Relaxed crystal structures

BSe (R-3m), relaxed in optB86b-vdW:
{"group": "R-3m", "cell": {"a": 3.269, "c": 21.144}, "sites": [["B", "6c", 0, 0, 0.0398], ["Se", "6c", 0, 0, 0.2493]]}

BS (R-3m), relaxed in optB86b-vdW:
{"group": "R-3m", "cell": {"a": 3.056, "c": 20.308}, "sites": [["B", "6c", 0, 0, 0.0418], ["S", "6c", 0, 0, 0.2499]]}

AlS (R-3m), relaxed in optB86b-vdW:
{"group": "R-3m", "cell": {"a": 3.579, "c": 23.672}, "sites": [["Al", "6c", 0, 0, 0.0546], ["S", "6c", 0, 0, 0.2338]]}

BS (C2/m), relaxed in optB86b-vdW:
{"group": "C2/m", "cell": {"a": 14.237, "b": 3.052, "c": 8.314, "beta": 110.64}, "sites": [["B", "4i", 0.0579, 0, 0.0796], ["B", "4i", 0.2738, 0, 0.6944], ["B", "4i", 0.3603, 0, 0.596], ["S", "4i", 0.0502, 0, 0.3145], ["S", "4i", 0.3165, 0, 0.3479], ["S", "4i", 0.3601, 0, 0.9353]]}

BS (C2/m), relaxed in optB86b-vdW:
{"group": "C2/m", "cell": {"a": 12.908, "b": 3.053, "c": 6.263, "beta": 113.51}, "sites": [["B", "4i", 0.0178, 0, 0.147], ["B", "4i", 0.571, 0, 0.5647], ["S", "4i", 0.6128, 0, 0.3027], ["S", "4i", 0.1189, 0, 0.7727]]}

BS (P-3m1), relaxed in optB86b-vdW:
{"group": "P-3m1", "cell": {"a": 3.057, "c": 6.853}, "sites": [["B", "2c", 0, 0, 0.124], ["S", "2d", "1/3", "2/3", 0.2472]]}

BS (P2/m), relaxed in optB86b-vdW:
{"group": "P2/m", "cell": {"a": 6.291, "b": 3.05, "c": 6.263, "beta": 107.31}, "sites": [["B", "2m", 0.0349, 0, 0.1427], ["B", "2n", 0.1399, 0.5, 0.548], ["S", "2n", 0.2221, 0.5, 0.2762], ["S", "2m", 0.235, 0, 0.745]]}
